Relaxed structures: Fm-3m Pt(111) on P-3m1 PtTe2(0001)

9 cells of Pt(111) on 4 of PtTe2(0001), with [01-1] along [11-20]; the film is strained by −3.1% and −3.1% in the plane and +4.4% along its normal. The learned potential PET-MAD placed the film on the substrate, for up to three pairs of terminations. DFT then relaxed up to 6 Å on each side of the interface, with the rest of the substrate held and the rest of the film rigid, and the same atoms of each slab alone.

The strained slab of Fm-3m Pt(111) alone (Pt54), relaxed in r2SCAN+rVV10:
54
Lattice="8.0849 0 0 -4.0424 7.0017 0 0 0 25.6" pbc="T T F"
Pt 1.012 1.737 6.841
Pt 3.707 1.737 6.841
Pt 6.402 1.737 6.841
Pt -0.335 4.071 6.841
Pt 2.36 4.071 6.841
Pt 5.055 4.071 6.841
Pt -1.683 6.404 6.841
Pt 1.012 6.404 6.841
Pt 3.707 6.404 6.841
Pt 0.695 0.37 9.239
Pt 3.39 0.37 9.239
Pt 6.085 0.37 9.239
Pt -0.653 2.704 9.239
Pt 2.042 2.704 9.239
Pt 4.737 2.704 9.239
Pt -2 5.038 9.239
Pt 0.695 5.038 9.239
Pt 3.39 5.038 9.239
Pt 1.637 1.387 11.611
Pt 4.332 1.387 11.611
Pt 7.027 1.387 11.611
Pt 0.289 3.721 11.611
Pt 2.984 3.721 11.611
Pt 5.679 3.721 11.611
Pt -1.058 6.055 11.611
Pt 1.637 6.055 11.611
Pt 4.332 6.055 11.611
Pt 0.05 2.304 13.975
Pt 2.745 2.304 13.975
Pt 5.44 2.304 13.975
Pt -1.297 4.637 13.975
Pt 1.398 4.637 13.975
Pt 4.093 4.637 13.975
Pt -2.644 6.971 13.975
Pt 0.051 6.971 13.975
Pt 2.745 6.971 13.975
Pt 0.053 0.746 16.331
Pt 2.748 0.746 16.331
Pt 5.443 0.746 16.331
Pt -1.294 3.08 16.331
Pt 1.401 3.08 16.331
Pt 4.096 3.08 16.331
Pt -2.642 5.413 16.331
Pt 0.053 5.413 16.331
Pt 2.748 5.413 16.331
Pt 1.397 1.523 18.732
Pt 4.092 1.523 18.732
Pt 6.787 1.523 18.732
Pt 0.05 3.857 18.732
Pt 2.745 3.857 18.732
Pt 5.44 3.857 18.732
Pt -1.298 6.191 18.732
Pt 1.397 6.191 18.732
Pt 4.092 6.191 18.732
